Relaxed surfaces of InPMg2N4 (I-42m)

Miller indices refer to the conventional cell with roughly a = 4.5 Å, c = 9.3 Å. A slab's termination, or an adsorbate's site, needn't be the most stable one. Unless it was free, the lattice is the bulk crystal's, which may come from another functional.

A (102) slab (7 In, 14 Mg, 28 N and 7 P atoms), relaxed in r2SCAN+rVV10:
56
Lattice="4.5665 0 0 0 12.8563 0 0 0 24.4348" pbc="T T F"
N 3.271 1.746 7.167
Mg 4.52 3.212 7.398
N 3.747 5.079 7.408
In 4.328 0.054 7.477
N 3.755 7.829 7.506
Mg 4.5 9.666 7.459
N 3.178 11.126 7.587
P 4.396 6.449 7.811
N 1.064 6.459 8.847
Mg 2.285 1.572 8.927
N 1.331 9.846 8.913
P 2.269 11.229 8.942
In 2.31 4.706 9.03
Mg 2.301 8.077 8.951
N 1.33 12.596 9.004
N 0.938 3.108 9.23
N 3.189 11.313 10.36
N 3.633 1.813 10.543
P 0.012 3.17 10.622
In 4.561 9.64 10.596
Mg 0.007 12.835 10.584
N 3.67 4.571 10.697
Mg 0.033 6.4 10.691
N 3.232 7.926 10.826
N 0.939 3.242 12.002
In 2.296 1.562 12.217
Mg 2.298 4.763 12.238
N 1.386 6.608 12.176
P 2.308 7.99 12.217
Mg 2.298 11.217 12.196
N 1.386 9.373 12.259
N 0.939 12.739 12.433
N 3.232 8.055 13.609
Mg 0.033 9.581 13.744
N 3.67 11.41 13.737
In 4.561 6.341 13.838
P 0.012 12.811 13.813
N 3.633 1.311 13.892
Mg 0.007 3.146 13.851
N 3.189 4.668 14.075
N 0.938 0.016 15.205
N 1.33 3.385 15.431
In 2.31 11.274 15.405
Mg 2.285 1.553 15.507
P 2.269 4.752 15.493
N 1.331 6.135 15.521
Mg 2.301 7.904 15.483
N 1.064 9.522 15.588
P 4.396 9.532 16.624
N 3.178 4.854 16.848
N 3.755 8.152 16.928
In 4.328 3.07 16.958
Mg 4.5 6.314 16.975
N 3.747 10.902 17.027
Mg 4.52 12.769 17.037
N 3.271 1.378 17.268

A (001) slab (3 In, 6 Mg, 12 N and 3 P atoms), relaxed in r2SCAN+rVV10 with the first 8 atoms held:
24
Lattice="4.5665 0 0 0 4.5665 0 0 0 26.8886" pbc="T T F"
P 0 0 11.694
In 2.283 2.283 11.694
N 0.928 0.928 12.718
N 3.639 3.639 12.718
Mg 2.283 0 13.956
Mg 0 2.283 13.956
N 3.211 1.355 15.194
N 1.355 3.211 15.194
In 0 0 6.515
P 2.283 2.283 7.301
N 1.329 1.329 8.175
N 3.237 3.237 8.175
Mg 2.283 0 9.426
Mg 0 2.283 9.426
N 3.636 0.931 10.676
N 0.931 3.636 10.676
In 0 0 16.22
P 2.283 2.283 16.215
N 1.367 1.367 17.253
N 3.2 3.2 17.253
Mg 2.283 0 18.504
Mg 0 2.283 18.504
N 4.12 0.446 19.381
N 0.446 4.12 19.381

A (103) slab (10 In, 20 Mg, 40 N and 10 P atoms), relaxed in r2SCAN+rVV10:
80
Lattice="4.5665 0 0 0 16.418 0 0 0 26.9236" pbc="T T F"
P 4.31 2.383 7.576
N 3.682 3.821 7.554
Mg 4.45 5.635 7.914
N 1.856 11.946 7.913
Mg 2.372 13.953 7.877
N 3.184 7.1 8.314
In 4.452 8.842 8.3
N 1.006 15.327 8.307
In 2.355 0.56 8.433
N 0.993 2.215 8.61
N 2.668 11.3 8.596
Mg 2.252 3.784 9.042
Mg 0.041 11.906 8.988
N 1.32 5.547 9.341
N 3.75 13.78 9.331
P 2.277 6.898 9.652
P 0.099 15.119 9.68
N 1.352 8.221 9.989
N 3.706 0.013 10.053
Mg 2.184 10.031 10.281
Mg 0.014 1.824 10.421
N 3.194 3.272 10.847
N 0.915 11.546 10.818
In 2.334 13.201 10.939
In 4.55 4.991 10.966
N 3.185 6.66 11.056
N 0.993 14.897 11.069
Mg 4.548 8.126 11.508
Mg 2.325 16.352 11.608
N 3.631 9.978 11.779
N 1.364 1.718 11.925
P 2.28 3.075 12.233
P 0.001 11.306 12.175
N 3.649 12.642 12.548
N 1.343 4.405 12.559
Mg 2.268 6.226 12.82
Mg 0.018 14.454 12.836
N 0.917 7.691 13.32
In 2.289 9.37 13.383
N 3.225 15.907 13.395
In 0.006 1.192 13.54
N 0.942 11.073 13.529
N 3.201 2.871 13.604
Mg 4.551 4.336 14.103
Mg 2.301 12.526 14.088
N 3.626 6.157 14.365
N 1.366 14.338 14.376
P 4.563 7.487 14.691
P 2.284 15.674 14.749
N 3.647 8.844 14.999
N 1.348 0.584 15.145
Mg 0.042 10.628 15.316
Mg 2.265 2.436 15.416
N 0.902 3.902 15.867
N 3.276 12.083 15.855
In 2.267 5.571 15.958
In 0.05 13.779 15.984
N 0.911 7.29 16.076
N 3.198 15.434 16.106
Mg 2.298 8.738 16.502
Mg 4.467 0.531 16.643
N 3.635 2.341 16.934
N 1.422 10.549 16.87
P 2.382 11.861 17.243
P 4.56 3.664 17.272
N 3.603 5.015 17.582
N 1.467 13.2 17.592
Mg 4.535 6.778 17.881
Mg 2.324 15.074 17.936
N 3.276 8.347 18.314
N 0.385 15.68 18.328
In 0.072 10.002 18.49
In 2.169 1.72 18.624
N 0.9 3.461 18.609
N 3.29 11.653 18.617
Mg 2.167 4.927 19.01
Mg 0.089 13.027 19.046
N 4.139 15.034 19.011
P 2.027 8.179 19.348
N 1.399 6.741 19.37

A (110) slab (4 In, 8 Mg, 16 N and 4 P atoms), relaxed in r2SCAN+rVV10:
32
Lattice="5.5583 0 0 -1.8067 5.2565 0 0 0 27.256" pbc="T T F"
Mg 0.026 3.067 7.559
N 1.174 1.484 7.948
N 3.763 2.885 8.226
N 1.469 4.034 8.729
In 3.529 5.129 8.687
P 2.211 2.509 8.779
N 2.519 1.911 10.273
Mg 0.727 5.16 10.328
Mg 4.373 2.656 10.382
N -1.261 4.688 10.673
P 5.294 0.003 11.989
N -0.327 1.677 11.975
N 1.897 4.763 12.007
In 1.626 2.609 12.058
N -1.223 4.667 13.294
Mg 2.527 0.002 13.629
Mg 4.403 2.63 13.627
N 2.46 2.038 13.962
N 0.021 2.135 15.249
In 3.502 5.238 15.198
P 1.611 2.631 15.267
N 1.548 4.305 15.281
N 2.421 2.059 16.583
Mg 2.497 0.028 16.874
Mg 4.409 2.532 16.928
N -1.164 4.539 16.983
N -0.407 1.406 18.527
P -1.471 5.138 18.477
In 1.653 2.5 18.569
N 1.888 0.257 19.03
N 3.05 4.112 19.308
Mg 3.708 0.438 19.697
